Relaxed structures: Pnma PdGe(011) on Fm-3m Au(100)

2 cells of PdGe(011) on 10 of Au(100), with [100] along [011]; the film is strained by +0.9% and +0.7% in the plane and −0.8% along its normal. The learned potential PET-MAD placed the film on the substrate, for up to three pairs of terminations. DFT then relaxed up to 6 Å on each side of the interface, with the rest of the substrate held and the rest of the film rigid, and the same atoms of each slab alone.

The interface (60 Au, 32 Ge and 32 Pd atoms), relaxed in r2SCAN+rVV10:
124
Lattice="5.8147 0 0 0 14.5368 0 0 0 38.4" pbc="T T F"
Au 1.456 1.448 7.682
Au 4.364 1.448 7.682
Au 1.456 4.355 7.682
Au 4.364 4.355 7.682
Au 1.456 7.262 7.682
Au 4.364 7.262 7.682
Au 1.456 10.17 7.682
Au 4.364 10.17 7.682
Au 1.456 13.077 7.682
Au 4.364 13.077 7.682
Au 0.001 2.9 9.719
Au 2.908 2.9 9.719
Au 0.001 5.807 9.719
Au 2.908 5.807 9.719
Au 0.001 8.715 9.719
Au 2.908 8.715 9.719
Au 0.001 11.622 9.719
Au 2.908 11.622 9.719
Au 0.001 14.529 9.719
Au 2.908 14.529 9.719
Au 1.46 1.457 11.787
Au 4.368 1.457 11.787
Au 1.46 4.364 11.787
Au 4.368 4.364 11.787
Au 1.46 7.271 11.787
Au 4.368 7.271 11.787
Au 1.46 10.179 11.787
Au 4.368 10.179 11.787
Au 1.46 13.086 11.787
Au 4.368 13.086 11.787
Au 0.009 0.006 13.818
Au 2.907 0.01 13.815
Au 2.894 2.924 13.83
Au 5.807 2.925 13.821
Au 0.012 5.823 13.836
Au 2.917 5.825 13.829
Au 0.025 8.713 13.836
Au 2.927 8.717 13.837
Au 0.01 11.621 13.823
Au 2.911 11.615 13.821
Au 4.352 1.47 15.832
Au 4.361 13.08 15.823
Au 1.418 1.454 15.87
Au 1.436 4.372 15.875
Au 4.334 4.38 15.882
Au 1.502 7.272 15.901
Au 4.408 7.255 15.895
Au 1.477 10.18 15.899
Au 4.378 10.162 15.863
Au 1.468 13.074 15.861
Au 5.695 11.678 17.819
Au 3.032 14.516 17.809
Au 5.609 2.826 17.949
Au 2.819 2.931 17.936
Au 0.022 5.786 17.942
Au 3.058 8.775 17.904
Au 5.808 0.005 18.029
Au 0.042 8.695 18.028
Au 3.007 5.801 18.05
Au 2.93 11.631 18.113
Ge 1.814 7.531 19.723
Ge 1.079 3.968 19.759
Ge 1.824 0.281 19.902
Ge 1.049 11.168 19.894
Pd 2.935 9.73 20.633
Pd 2.894 2.487 20.707
Pd 5.793 6.118 20.712
Pd 5.761 13.356 20.666
Pd 0.008 1.781 20.815
Pd 2.851 5.417 20.89
Pd 0.043 9.023 20.889
Pd 2.855 12.66 20.895
Ge 3.965 0.302 21.615
Ge 4.743 3.934 21.606
Ge 3.951 7.572 21.613
Ge 4.726 11.178 21.633
Ge 1.742 1.952 22.805
Ge 1.107 5.576 22.83
Ge 1.787 9.215 22.791
Ge 1.102 12.852 22.803
Pd 5.749 0.449 23.584
Pd 2.934 4.074 23.572
Pd 5.766 7.713 23.579
Pd 2.931 11.347 23.599
Pd 0 3.459 23.93
Pd 2.876 7.092 23.918
Pd 0.008 10.726 23.924
Pd 2.865 14.366 23.917
Ge 3.982 1.956 24.724
Ge 4.696 5.588 24.726
Ge 3.997 9.218 24.726
Ge 4.699 12.859 24.722
Ge 1.061 0.008 25.82
Ge 1.812 3.641 25.821
Ge 1.061 7.276 25.82
Ge 1.812 10.909 25.821
Pd 5.796 2.15 26.633
Pd 2.894 5.785 26.631
Pd 5.796 9.418 26.633
Pd 2.894 13.053 26.631
Pd 2.847 1.516 26.948
Pd 0.031 5.149 26.944
Pd 2.847 8.784 26.948
Pd 0.031 12.417 26.944
Ge 4.689 0.022 27.716
Ge 4.001 3.659 27.717
Ge 4.689 7.29 27.716
Ge 4.001 10.927 27.717
Ge 1.066 1.658 28.953
Ge 1.817 5.289 28.95
Ge 1.066 8.927 28.953
Ge 1.817 12.558 28.95
Pd 2.972 0.176 29.601
Pd 5.723 3.812 29.596
Pd 2.972 7.445 29.601
Pd 5.723 11.081 29.596
Pd 2.927 3.088 29.835
Pd 5.771 6.723 29.83
Pd 2.927 10.357 29.835
Pd 5.771 13.991 29.83
Ge 4.794 1.642 30.675
Ge 3.907 5.278 30.679
Ge 4.794 8.911 30.675
Ge 3.907 12.546 30.679

The strained slab of Pnma PdGe(011) alone (32 Ge and 32 Pd atoms), relaxed in r2SCAN+rVV10:
64
Lattice="5.8147 0 0 0 14.5368 0 0 0 24" pbc="T T F"
Ge 1.861 0.41 6.564
Ge 1.006 4.045 6.564
Ge 1.861 7.679 6.564
Ge 1.006 11.313 6.564
Pd 2.849 2.601 7.471
Pd 0.018 6.235 7.471
Pd 2.849 9.869 7.471
Pd 0.018 13.503 7.471
Pd 0.06 1.859 7.688
Pd 2.808 5.493 7.688
Pd 0.06 9.128 7.688
Pd 2.808 12.762 7.688
Ge 3.958 0.397 8.277
Ge 4.724 4.031 8.278
Ge 3.958 7.665 8.277
Ge 4.724 11.299 8.278
Ge 1.772 1.957 9.581
Ge 1.095 5.59 9.581
Ge 1.772 9.225 9.581
Ge 1.095 12.859 9.581
Pd 5.747 0.458 10.309
Pd 2.934 4.092 10.31
Pd 5.747 7.727 10.309
Pd 2.934 11.361 10.31
Pd 5.805 3.479 10.615
Pd 2.876 7.114 10.614
Pd 5.805 10.747 10.615
Pd 2.876 14.382 10.614
Ge 3.989 1.972 11.452
Ge 4.693 5.607 11.45
Ge 3.989 9.241 11.452
Ge 4.693 12.875 11.45
Ge 1.057 0.047 12.547
Ge 1.808 3.68 12.548
Ge 1.057 7.315 12.547
Ge 1.808 10.948 12.548
Pd 5.792 2.189 13.361
Pd 2.89 5.824 13.359
Pd 5.792 9.457 13.361
Pd 2.89 13.092 13.359
Pd 2.843 1.555 13.676
Pd 0.027 5.188 13.672
Pd 2.843 8.823 13.676
Pd 0.027 12.457 13.672
Ge 4.686 0.061 14.444
Ge 3.997 3.698 14.444
Ge 4.686 7.329 14.444
Ge 3.997 10.966 14.444
Ge 1.062 1.697 15.68
Ge 1.813 5.329 15.677
Ge 1.062 8.966 15.68
Ge 1.813 12.597 15.677
Pd 2.968 0.216 16.329
Pd 5.719 3.852 16.323
Pd 2.968 7.484 16.329
Pd 5.719 11.12 16.323
Pd 2.923 3.128 16.563
Pd 5.767 6.762 16.557
Pd 2.923 10.396 16.563
Pd 5.767 14.03 16.557
Ge 4.79 1.681 17.402
Ge 3.903 5.317 17.406
Ge 4.79 8.95 17.402
Ge 3.903 12.585 17.406
